Relaxed structures from a DFT study of rutile TiO2; (100) film strained 25% of the way to the lattice of MoO2

They can include metastable forms, forms that only their symmetry keeps from distorting, and reference structures, such as a clean host or a free molecule. Many lattices were held, and may come from another functional. Learned potentials proposed many of the starting structures, and made any amorphous part.

A crystal, started in the rutile structure (TiO2), relaxed in PBEsol while clamped as a (100) film:
{"group": "Pnnm", "cell": {"a": 4.583, "b": 4.656, "c": 2.898}, "sites": [["O", "4g", 0.1994, 0.1921, 0], ["Ti", "2b", 0, 0, 0.5]]}

A crystal, started in the rutile structure (TiO2), relaxed in PBEsol while clamped as a (100) film:
{"group": "C2", "cell": {"a": 9.172, "b": 11.591, "c": 6.535, "beta": 134.56}, "sites": [["O", "4c", 0.0538, 0.125, 0.3073], ["O", "4c", 0.0539, 0.3756, 0.3076], ["O", "4c", 0.0547, 0.875, 0.3078], ["O", "4c", 0.0548, 0.6255, 0.3084], ["O", "4c", 0.2463, 0.2506, 0.1918], ["O", "4c", 0.2464, 0.0004, 0.1926], ["O", "4c", 0.2466, 0.5002, 0.1917], ["O", "4c", 0.2467, 0.7499, 0.1926], ["Ti", "4c", 0.2428, 0.2503, 0.4904], ["Ti", "4c", 0.2434, 0.6253, 0.9904], ["Ti", "4c", 0.2452, 0.8753, 0.0014], ["Ti", "4c", 0.2488, 0.0003, 0.5061]]}

A crystal, started in the rutile structure (TiO2), relaxed in r2SCAN+rVV10 while clamped as a (100) film:
{"group": "Pnnm", "cell": {"a": 4.574, "b": 4.65, "c": 2.908}, "sites": [["O", "4g", 0.1999, 0.1918, 0], ["Ti", "2b", 0, 0, 0.5]]}

A crystal, started in the rutile structure (TiO2), relaxed in LDA while clamped as a (100) film:
{"group": "Pnnm", "cell": {"a": 4.539, "b": 4.617, "c": 2.879}, "sites": [["O", "4g", 0.2007, 0.192, 0], ["Ti", "2b", 0, 0, 0.5]]}
